Relaxed structures from a DFT study of an O vacancy near the interface of amorphous HfO2 on amorphous In3GaZn2O8

They can include metastable forms and reference structures, such as a clean host or a free molecule. Learned potentials proposed many of the starting structures, and made any amorphous part.

A periodic cell (Ga10Hf40In30O159Zn20), relaxed in r2SCAN:
259
Lattice="11 0 0 0 11 0 0 0 26.6804" pbc="T T T"
O 4.362 5.721 0.331
In 1.744 9.235 0.257
O 5.087 10.988 0.508
Ga 0.85 4.073 0.735
O 3.49 8.241 0.738
O 10.52 5.383 0.897
In 9.624 1.824 0.95
Zn 5.116 1.86 1.067
O 0.422 7.771 1.123
O 7.007 5.283 1.444
Zn 6.926 7.381 1.436
O 7.43 9.648 1.487
O 8.872 7.335 1.6
In 9.636 9.393 1.792
O 0.599 2.599 1.908
O 0.726 10.2 1.897
In 1.905 0.939 1.967
O 1.964 5.039 1.971
In 4.893 9.487 1.962
In 3.689 6.486 2.121
Zn 7.238 0.391 2.324
In 8.901 5.243 2.323
O 3.592 2.151 2.384
Ga 0.763 6.444 2.397
O 9.245 0.402 2.498
Zn 5.956 4.096 2.503
O 6.42 2.241 2.557
O 9.138 3.176 2.744
O 5.41 7.591 2.785
O 3.157 10.401 2.919
Zn 3.047 3.778 3.276
O 2.138 7.322 3.308
O 4.615 5.006 3.494
O 10.54 5.875 3.642
O 5.815 10.668 3.573
In 1.576 9.242 3.716
Zn 4.296 0.86 3.786
In 0.003 3.366 3.947
O 10.305 9.096 3.879
Zn 7.786 2.4 4.001
O 7.925 5.611 4.228
O 0.707 1.251 4.258
In 9.965 0.115 4.54
In 9.303 7.363 4.632
In 5.828 6.577 4.684
O 1.862 3.906 4.77
O 7.362 8.104 4.861
O 8.038 0.672 5.011
O 3.524 1.331 5.431
In 6.679 9.927 5.372
O 9.821 3.594 5.614
O 7.085 3.092 5.695
O 3.873 6.886 5.736
Ga 8.137 4.638 5.839
O 1.942 9.304 5.773
In 1.575 1.217 6.203
In 2.622 5.231 6.174
O 6.382 5.532 6.389
O 10.29 7.775 6.415
O 4.772 9.697 6.386
O 10.71 0.028 6.552
Ga 3.402 8.448 6.568
Zn 5.547 3.671 6.835
Ga 4.296 0.443 6.851
In 7.601 1.433 7.046
Zn 0.423 9.216 6.989
O 7.336 10.389 7.294
O 5.54 1.634 7.436
O 3.779 4.062 7.378
O 8.938 5.288 7.399
O 1.086 5.447 7.543
In 10.576 3.919 7.676
Ga 9.438 7.002 7.802
O 2.761 0.343 7.85
O 0.866 2.244 7.925
O 9.09 2.338 8.105
Zn 6.603 6.202 8.215
O 7.866 7.678 8.294
O 2.891 8.084 8.366
In 10.325 0.612 8.57
O 6.34 4.291 8.82
Zn 1.448 6.714 8.923
O 0.548 9.699 8.931
In 6.891 9.379 9.07
O 10.519 7.103 9.344
Zn 5.381 1.303 9.43
Zn 2.151 2.063 9.368
In 4.258 4.507 9.408
In 2.733 9.953 9.466
O 5.81 7.403 9.636
O 8.945 10.105 9.639
O 4.93 10.392 9.646
O 7.23 1.432 9.735
In 7.969 3.456 9.811
O 9.986 4.298 9.805
O 4.01 2.504 9.927
Ga 10.268 8.884 10.141
O 10.373 1.163 10.544
In 3.957 7.097 10.497
O 2.321 0.547 10.745
Ga 9.765 5.932 10.811
O 1.857 6.771 10.886
O 1.591 3.143 11.033
In 8.374 0.572 11.215
O 7.953 5.36 11.222
O 9.145 7.737 11.305
O 6.751 9.346 11.295
In 7.039 7.232 11.431
O 3.433 8.992 11.431
In 10.588 3.021 11.619
Ga 5.072 10.106 11.605
Zn 0.735 0.315 11.795
O 8.489 2.726 11.826
O 0.118 9.437 11.804
In 3.546 1.981 11.97
In 1.951 4.918 12.05
O 10.769 5.246 12.227
O 5.424 0.897 12.263
O 3.857 4.068 12.281
O 5.192 6.794 12.497
In 1.595 8.18 12.665
Zn 8.06 4.261 12.945
O 10.863 1.448 13.109
In 9.295 8.812 13.131
O 8.372 10.714 13.104
Ga 4.893 5.136 13.286
O 2.603 1.021 13.587
O 2.218 6.39 13.591
O 5.121 9.84 13.625
O 6.355 4.162 13.774
O 7.666 7.626 13.82
O 1.121 3.878 13.931
O 10.771 7.582 13.891
Zn 5.79 8.044 14.012
Hf 6.28 0.441 14.248
O 9.184 4.734 14.444
Hf 0.085 5.651 14.421
Zn 3.317 10.386 14.37
Zn 9.686 0.697 14.58
Hf 1.12 2.023 14.692
O 2.275 8.754 14.668
O 5.193 1.952 15.084
O 4.33 5.339 15.063
O 7.975 0.494 15.402
Zn 8.267 6.691 15.433
O 0.39 10.918 15.358
Hf 3.09 6.965 15.453
O 10.327 2.414 15.622
O 4.881 7.971 15.69
Hf 5.811 3.932 15.761
O 1.52 5.793 16.021
O 5.717 10.734 16.121
O 2.419 2.401 16.224
O 10.027 6.022 16.273
O 3.029 10.771 16.308
O 7.475 2.857 16.393
Hf 9.249 3.923 16.407
O 6.959 5.484 16.352
Hf 1.301 9.759 16.657
Hf 4.284 1.24 16.839
O 7.644 7.979 16.959
Hf 5.796 8.948 17.199
Hf 7.781 0.981 17.334
O 4.641 3.42 17.326
O 2.475 7.858 17.334
O 10.783 8.326 17.384
O 0.083 4.094 17.609
Hf 0.606 6.453 17.721
O 9.456 10.713 17.651
Hf 1.972 3.344 17.908
O 8.608 4.669 18.214
O 5.916 1.289 18.286
O 9.205 2.086 18.295
Hf 7.071 6.037 18.322
Hf 9.009 8.834 18.305
O 5.293 7.404 18.424
O 4.466 9.915 18.527
O 7.197 10.047 18.498
O 1.25 10.689 18.47
O 3.332 1.909 18.67
O 2.156 5.173 18.775
O 0.867 2.147 19.139
Hf 10.454 0.568 19.243
O 5.965 4.831 19.314
Hf 5.215 3.018 19.421
Hf 10.017 3.683 19.447
Hf 3.568 8.16 19.354
O 10.648 5.868 19.53
O 8.327 7.215 19.466
O 1.443 7.713 19.746
O 9.987 9.496 19.987
Hf 5.882 10.713 20.031
Hf 2.476 0.678 20.074
O 6.802 2.443 20.488
O 4.496 1.045 20.715
O 9.797 1.947 20.733
O 8.68 4.521 20.737
Hf 1.502 5.778 20.67
O 3.602 6.61 20.672
O 2.695 9.705 20.72
O 5.077 9.056 20.913
O 0.62 0.186 21.011
O 4.275 3.701 21.129
O 0.455 3.997 21.062
Hf 9.269 6.365 21.141
Hf 0.677 9.078 21.191
O 7.322 10.671 21.379
O 2.286 1.928 21.709
O 0.076 6.984 21.9
Hf 7.47 3.472 21.986
Hf 0.303 2.146 22.084
O 8.003 7.63 22.089
Hf 4.391 5.499 22.207
O 6.405 5.202 22.383
Hf 4.136 2.149 22.637
O 2.253 5.634 22.554
Hf 3.896 9.127 22.58
Hf 8.186 9.543 22.671
O 1.949 8.565 22.819
O 10.201 9.407 22.798
O 4.185 0.025 23.108
O 8.855 5.385 23.093
O 6.176 2.355 23.25
O 8.879 2.621 23.285
O 4.798 7.367 23.279
O 4.032 4.055 23.618
O 0.599 0.666 23.729
O 0.429 3.245 23.82
Hf 7.257 6.591 23.805
Hf 1.351 6.871 23.837
O 7.265 8.653 24.277
O 8.608 10.93 24.263
O 3.211 1.833 24.547
Hf 9.722 4.205 24.542
Hf 7.511 1.716 24.689
Hf 10.499 10.248 24.695
O 6.131 0.187 24.917
O 10.929 5.907 24.906
O 3.739 9.192 24.867
O 5.76 5.785 24.998
O 2.803 6.305 25.069
O 0.581 8.502 25.244
Hf 4.127 0.116 25.251
Hf 1.173 1.888 25.267
O 8.054 3.512 25.512
O 8.399 6.274 25.507
Hf 3.878 4.3 25.591
Hf 4.492 7.374 25.596
Hf 7.274 9.896 26.09
O 10.844 0.561 26.209
O 10.607 3.116 26.2
O 9.287 9.149 26.227
O 5.318 3.117 26.321
O 2.183 3.499 26.276
Zn 6.764 4.693 26.314
Hf 10.035 7.11 26.356
O 2.393 0.304 26.503
O 7.921 0.962 26.65
O 6.047 8.279 26.58

A periodic cell (Ga10Hf40In30O159Zn20), relaxed in r2SCAN:
259
Lattice="11 0 0 0 11 0 0 0 26.6804" pbc="T T T"
O 4.345 5.734 0.329
In 1.723 9.252 0.265
O 5.057 0.01 0.523
Ga 0.844 4.077 0.749
O 3.471 8.258 0.731
O 10.518 5.394 0.919
In 9.627 1.831 0.955
Zn 5.058 1.878 1.08
O 0.399 7.79 1.134
O 6.998 5.295 1.431
Zn 6.905 7.388 1.423
O 7.418 9.645 1.479
O 8.853 7.335 1.601
In 9.619 9.389 1.795
O 0.581 2.613 1.923
O 0.709 10.213 1.915
In 1.883 0.956 1.995
O 1.939 5.037 2.009
In 4.861 9.503 1.963
In 3.657 6.497 2.107
Zn 7.219 0.414 2.259
In 8.88 5.255 2.334
O 3.566 2.171 2.424
Ga 0.732 6.453 2.407
O 9.235 0.404 2.484
O 6.414 2.264 2.517
Zn 5.922 4.111 2.462
O 9.137 3.194 2.77
O 5.384 7.604 2.765
O 3.134 10.414 2.952
Zn 3.022 3.797 3.335
O 2.119 7.334 3.296
O 4.596 5.016 3.474
O 5.797 10.701 3.546
O 10.514 5.9 3.671
In 1.547 9.243 3.717
Zn 4.269 0.869 3.819
O 10.269 9.088 3.89
Zn 7.747 2.409 3.969
In 10.993 3.412 3.984
O 7.887 5.622 4.229
O 0.691 1.295 4.258
In 9.961 0.128 4.522
In 5.766 6.573 4.657
In 9.238 7.372 4.659
O 1.866 3.916 4.86
O 7.277 8.081 4.914
O 8.022 0.679 4.959
In 6.643 9.942 5.334
O 3.522 1.387 5.469
O 7.057 3.078 5.678
O 9.803 3.67 5.652
O 3.849 6.896 5.722
Ga 8.08 4.64 5.838
O 1.847 9.239 5.778
In 1.55 1.281 6.211
In 2.643 5.244 6.284
O 6.285 5.465 6.34
O 4.732 9.719 6.337
O 10.697 0.079 6.534
O 9.899 7.972 6.532
Ga 3.363 8.46 6.549
Ga 4.258 0.436 6.879
Zn 5.496 3.575 6.899
In 7.642 1.432 6.976
Zn 0.309 9.216 6.979
O 7.455 10.362 7.219
O 5.572 1.573 7.428
O 8.804 5.363 7.403
O 3.834 4.238 7.608
O 1.056 5.547 7.551
In 10.553 4.022 7.683
O 2.718 0.354 7.856
O 0.862 2.327 7.914
Ga 9.059 7.119 7.89
O 9.093 2.332 8.095
Zn 6.358 6.071 8.122
O 2.863 8.1 8.324
In 10.354 0.6 8.582
O 7.472 7.603 8.71
O 6.388 4.06 8.795
Zn 1.29 6.927 8.864
O 0.539 9.734 8.897
In 7.026 9.712 9.121
O 10.304 7.071 9.237
Zn 5.435 1.298 9.448
Zn 2.126 2.041 9.36
In 2.695 9.912 9.476
In 4.447 4.418 9.649
O 4.93 10.387 9.589
O 7.3 1.183 9.721
O 5.274 6.404 9.738
O 9.072 10.059 9.732
In 8.053 3.356 9.776
O 10.042 4.281 9.794
O 4.006 2.43 9.896
Ga 10.466 8.799 10.275
O 10.461 1.247 10.525
O 2.299 0.521 10.735
O 1.196 7.76 10.743
Ga 9.78 5.943 10.78
In 3.557 7.09 10.817
In 6.942 7.068 11.021
O 1.677 3.095 11.101
O 7.981 5.281 11.162
O 6.604 9.096 11.15
In 8.567 0.594 11.276
O 9.121 7.684 11.331
O 3.454 9.065 11.485
In 10.65 3.082 11.642
Ga 5.073 10.066 11.58
O 8.526 2.718 11.782
Zn 0.765 0.379 11.86
In 3.556 1.929 11.95
In 2.078 4.934 11.996
O 4.09 4.05 12.063
O 10.837 9.672 12.056
O 5.403 0.852 12.214
O 10.868 5.269 12.158
O 5.274 6.787 12.488
In 1.338 8.325 12.807
Zn 8.106 4.264 12.916
O 8.059 10.681 13.031
In 9.11 8.791 13.117
O 10.802 1.498 13.152
Ga 5.001 5.121 13.23
O 2.186 6.477 13.516
O 2.586 0.978 13.559
O 5.148 9.823 13.638
O 6.428 4.132 13.768
O 1.236 3.889 13.861
O 10.656 7.555 13.93
O 7.667 7.678 14.038
Zn 5.803 8.004 13.972
Hf 6.337 0.393 14.197
O 9.284 4.635 14.394
Hf 0.104 5.639 14.378
Zn 3.358 10.363 14.37
Zn 9.772 0.728 14.707
Hf 1.182 2.054 14.675
O 2.237 8.77 14.715
O 4.331 5.305 14.97
O 5.22 1.937 15.056
O 8.055 0.443 15.389
Hf 3.101 6.947 15.408
O 0.461 10.937 15.378
Zn 8.329 6.73 15.53
O 10.439 2.436 15.674
Hf 5.847 3.91 15.738
O 4.869 7.966 15.678
O 1.532 5.782 15.98
O 5.81 10.746 16.141
O 2.466 2.415 16.209
O 10.04 5.986 16.258
O 3.086 10.758 16.308
O 7.511 2.823 16.357
Hf 9.276 3.909 16.404
O 6.982 5.459 16.354
Hf 1.343 9.745 16.664
Hf 4.337 1.24 16.82
O 7.64 7.949 17.032
Hf 5.802 8.932 17.187
Hf 7.791 0.942 17.315
O 4.695 3.412 17.316
O 2.487 7.826 17.32
O 10.794 8.306 17.386
O 0.103 4.105 17.624
Hf 0.628 6.434 17.705
O 9.479 10.694 17.652
Hf 1.986 3.332 17.903
O 8.621 4.655 18.209
O 5.937 1.282 18.292
O 9.219 2.07 18.281
Hf 7.079 6.026 18.328
Hf 9.027 8.821 18.327
O 5.297 7.385 18.418
O 4.487 9.894 18.525
O 7.217 10.039 18.507
O 1.279 10.674 18.478
O 3.353 1.909 18.661
O 2.178 5.161 18.766
O 0.883 2.134 19.129
Hf 10.471 0.561 19.238
O 5.977 4.825 19.334
Hf 5.233 3.01 19.422
Hf 10.025 3.673 19.443
Hf 3.588 8.145 19.352
O 10.665 5.868 19.527
O 8.339 7.195 19.484
O 1.464 7.708 19.747
O 9.998 9.491 20
Hf 5.898 10.703 20.026
Hf 2.494 0.675 20.067
O 6.815 2.436 20.496
O 4.509 1.038 20.712
O 9.814 1.936 20.726
O 8.696 4.509 20.741
Hf 1.515 5.771 20.662
O 3.614 6.595 20.669
O 2.714 9.702 20.724
O 5.091 9.046 20.916
O 0.637 0.182 21.009
O 4.288 3.693 21.133
O 0.469 3.988 21.055
Hf 9.283 6.353 21.144
Hf 0.697 9.075 21.191
O 7.331 10.666 21.382
O 2.297 1.925 21.705
O 0.089 6.98 21.901
Hf 7.475 3.472 21.99
Hf 0.316 2.139 22.081
O 8.018 7.621 22.094
Hf 4.396 5.492 22.208
O 6.409 5.201 22.387
Hf 4.143 2.145 22.638
O 2.257 5.632 22.551
Hf 3.905 9.132 22.578
Hf 8.2 9.535 22.665
O 1.958 8.563 22.821
O 10.214 9.406 22.8
O 4.193 0.029 23.112
O 8.856 5.378 23.097
O 6.181 2.353 23.258
O 8.883 2.615 23.285
O 4.799 7.367 23.281
O 4.033 4.05 23.619
O 0.606 0.666 23.733
O 0.431 3.242 23.82
Hf 7.256 6.59 23.805
Hf 1.346 6.87 23.83
O 7.27 8.652 24.271
O 8.609 10.924 24.264
Hf 9.725 4.199 24.541
O 3.208 1.834 24.553
Hf 7.515 1.71 24.689
Hf 10.504 10.248 24.693
O 6.128 0.186 24.931
O 10.927 5.906 24.911
O 3.736 9.198 24.864
O 5.754 5.787 25
O 2.799 6.303 25.061
O 0.581 8.501 25.246
Hf 4.122 0.118 25.258
Hf 1.174 1.891 25.274
O 8.054 3.507 25.51
O 8.394 6.277 25.509
Hf 3.867 4.308 25.59
Hf 4.482 7.379 25.588
Hf 7.281 9.887 26.079
O 10.841 0.565 26.209
O 10.606 3.125 26.207
O 9.288 9.147 26.226
O 5.302 3.135 26.341
O 2.178 3.506 26.288
Zn 6.763 4.69 26.305
Hf 10.03 7.11 26.357
O 2.384 0.313 26.515
O 6.036 8.288 26.564
O 7.923 0.959 26.656

A periodic cell (Ga10Hf40In30O159Zn20, charge +1, net moment 1 μB), relaxed in r2SCAN:
259
Lattice="11 0 0 0 11 0 0 0 26.6804" pbc="T T T"
O 4.332 5.718 0.34
In 1.72 9.243 0.279
O 5.058 10.994 0.524
Ga 0.83 4.074 0.747
O 3.468 8.244 0.743
O 10.504 5.385 0.923
In 9.616 1.825 0.957
Zn 5.051 1.872 1.059
O 0.407 7.766 1.135
O 6.972 5.29 1.45
Zn 6.902 7.391 1.434
O 7.42 9.631 1.482
O 8.852 7.33 1.594
In 9.614 9.379 1.814
O 0.552 2.606 1.911
O 0.7 10.187 1.931
In 1.851 0.94 2.013
O 1.926 5.019 2.023
In 4.848 9.492 1.97
In 3.655 6.484 2.123
Zn 7.211 0.408 2.243
In 8.863 5.262 2.335
O 3.541 2.159 2.378
Ga 0.726 6.443 2.417
O 9.221 0.397 2.497
O 6.36 2.246 2.547
Zn 5.901 4.107 2.49
O 9.095 3.191 2.764
O 5.383 7.595 2.781
O 3.129 10.406 2.965
Zn 2.998 3.766 3.305
O 2.115 7.306 3.329
O 4.564 5.003 3.513
O 5.803 10.683 3.543
O 10.514 5.874 3.684
Zn 4.303 0.895 3.759
In 1.562 9.226 3.753
O 10.28 9.075 3.924
Zn 7.721 2.39 3.971
In 10.941 3.42 3.951
O 0.666 1.298 4.23
O 7.89 5.638 4.239
In 9.956 0.12 4.533
In 5.786 6.581 4.673
In 9.26 7.366 4.71
O 1.839 3.791 4.864
O 8.02 0.678 4.993
O 7.299 8.084 4.958
In 6.644 9.944 5.333
O 3.539 1.417 5.403
O 7.038 3.086 5.677
O 9.774 3.686 5.654
Ga 8.073 4.647 5.839
O 3.878 6.898 5.762
O 1.877 9.178 5.826
In 1.562 1.456 6.144
In 2.624 5.244 6.145
O 6.317 5.476 6.362
O 4.744 9.723 6.396
O 10.733 0.125 6.545
O 9.951 7.982 6.59
Ga 3.397 8.449 6.6
Ga 4.236 0.463 6.811
Zn 5.467 3.61 6.864
In 7.6 1.45 6.986
Zn 0.333 9.27 6.974
O 7.408 10.375 7.249
O 0.973 5.574 7.342
O 5.528 1.595 7.422
O 3.77 4.236 7.524
O 8.804 5.389 7.461
In 10.528 4.031 7.659
O 2.682 0.44 7.782
O 0.84 2.373 7.93
Ga 9.237 7.103 7.979
O 9.055 2.366 8.107
Zn 6.585 6.013 8.157
In 10.355 0.686 8.549
O 2.94 8.139 8.455
O 6.349 4.058 8.789
Zn 1.503 6.688 8.779
O 7.641 7.582 8.812
O 0.495 9.739 8.946
In 6.928 9.674 9.097
Zn 5.371 1.379 9.41
Zn 2.096 2.149 9.374
O 10.575 7.122 9.387
In 2.628 10.072 9.385
In 4.331 4.515 9.547
O 7.224 1.26 9.743
O 5.404 6.367 9.731
O 8.941 10.12 9.73
O 4.802 10.471 9.66
In 8.016 3.381 9.784
O 10.044 4.299 9.811
O 3.962 2.525 9.905
O 2.604 5.912 10.246
Ga 10.266 8.904 10.192
O 10.407 1.226 10.533
In 3.966 7.464 10.628
O 2.28 0.604 10.726
Ga 9.802 5.936 10.804
O 6.304 8.991 11.043
In 7.013 7.057 11.113
O 1.628 3.108 11.156
O 8.022 5.277 11.201
In 8.474 0.645 11.273
O 9.104 7.725 11.319
O 3.178 9.115 11.539
Ga 4.963 10.187 11.613
In 10.618 3.066 11.664
Zn 0.739 0.369 11.818
O 8.513 2.735 11.813
O 0.027 9.503 11.868
In 3.534 2.019 11.955
O 4.022 4.166 12.049
In 2.032 4.929 12.077
O 5.387 0.93 12.244
O 10.888 5.363 12.189
O 5.23 6.841 12.463
In 1.472 8.426 12.939
Zn 8.081 4.265 12.956
O 8.021 10.591 12.972
In 9.161 8.792 13.143
O 10.806 1.441 13.154
Ga 4.956 5.182 13.235
O 2.256 6.545 13.453
O 2.602 1.03 13.569
O 5.093 9.851 13.59
O 6.381 4.18 13.752
O 1.179 3.921 13.912
O 7.666 7.612 13.936
O 10.719 7.647 13.955
Zn 5.815 8.056 13.955
Hf 6.323 0.415 14.216
O 9.282 4.656 14.399
Hf 0.077 5.685 14.407
Zn 3.367 10.453 14.441
Hf 1.174 2.064 14.696
Zn 9.793 0.712 14.757
O 2.302 8.808 14.808
O 4.313 5.325 14.986
O 5.224 1.955 15.06
O 8.048 0.448 15.36
O 0.488 10.923 15.372
Zn 8.279 6.74 15.522
Hf 3.139 6.981 15.457
O 10.42 2.422 15.675
Hf 5.841 3.927 15.741
O 4.916 7.981 15.669
O 1.516 5.853 15.953
O 5.783 10.742 16.105
O 2.458 2.442 16.212
O 7.514 2.834 16.333
O 10.021 6.015 16.254
Hf 9.276 3.923 16.414
O 6.968 5.474 16.358
O 3.077 10.802 16.355
Hf 1.348 9.753 16.713
Hf 4.344 1.269 16.844
O 7.657 7.976 17.006
Hf 5.816 8.95 17.206
Hf 7.806 0.963 17.314
O 4.696 3.428 17.316
O 2.522 7.842 17.343
O 10.814 8.32 17.397
O 0.107 4.123 17.605
O 9.493 10.712 17.639
Hf 0.631 6.442 17.723
Hf 1.988 3.341 17.921
O 8.622 4.667 18.201
O 5.952 1.296 18.279
O 9.212 2.088 18.28
Hf 7.081 6.039 18.34
Hf 9.035 8.837 18.328
O 5.314 7.396 18.417
O 4.504 9.906 18.531
O 7.227 10.06 18.494
O 1.281 10.69 18.5
O 3.359 1.919 18.67
O 2.174 5.18 18.753
O 0.876 2.148 19.127
Hf 10.468 0.575 19.256
O 5.984 4.835 19.339
Hf 5.242 3.022 19.441
Hf 3.601 8.156 19.381
Hf 10.029 3.689 19.451
O 10.662 5.875 19.523
O 8.343 7.213 19.478
O 1.47 7.718 19.748
O 10.003 9.51 19.993
Hf 5.902 10.711 20.04
Hf 2.498 0.685 20.087
O 6.822 2.438 20.497
O 4.514 1.042 20.717
O 9.814 1.954 20.727
O 8.686 4.52 20.728
Hf 1.516 5.783 20.673
O 3.62 6.591 20.667
O 2.715 9.712 20.73
O 5.09 9.052 20.919
O 0.635 0.194 21.018
O 4.29 3.697 21.136
O 0.47 4 21.051
Hf 9.279 6.361 21.156
Hf 0.697 9.084 21.202
O 7.342 10.664 21.379
O 2.296 1.936 21.713
O 0.09 6.986 21.895
Hf 7.485 3.476 22
Hf 0.314 2.148 22.098
O 8.013 7.623 22.097
Hf 4.398 5.496 22.223
O 6.409 5.196 22.395
O 2.257 5.641 22.554
Hf 3.905 9.132 22.598
Hf 4.144 2.15 22.654
Hf 8.198 9.536 22.678
O 1.958 8.566 22.823
O 10.212 9.407 22.801
O 4.185 0.032 23.117
O 8.856 5.374 23.088
O 6.183 2.352 23.253
O 8.886 2.614 23.291
O 4.803 7.364 23.281
O 4.029 4.051 23.622
O 0.598 0.671 23.737
O 0.434 3.25 23.824
Hf 7.253 6.586 23.814
Hf 1.346 6.872 23.845
O 7.268 8.646 24.277
O 8.606 10.923 24.272
O 3.209 1.837 24.564
Hf 9.72 4.202 24.551
Hf 7.507 1.708 24.697
Hf 10.501 10.247 24.704
O 6.124 0.184 24.932
O 10.927 5.906 24.915
O 3.742 9.19 24.864
O 5.75 5.785 25.009
O 2.797 6.299 25.064
O 0.581 8.5 25.25
Hf 4.116 0.113 25.267
Hf 1.17 1.888 25.282
O 8.044 3.507 25.511
O 8.397 6.259 25.506
Hf 3.861 4.298 25.596
Hf 4.48 7.371 25.603
Hf 7.275 9.88 26.085
O 10.835 0.56 26.217
O 10.595 3.118 26.2
O 9.286 9.142 26.228
O 5.306 3.124 26.324
O 2.167 3.507 26.292
Zn 6.756 4.685 26.319
Hf 10.026 7.109 26.362
O 2.376 0.3 26.515
O 6.034 8.279 26.569
O 7.907 0.958 26.669
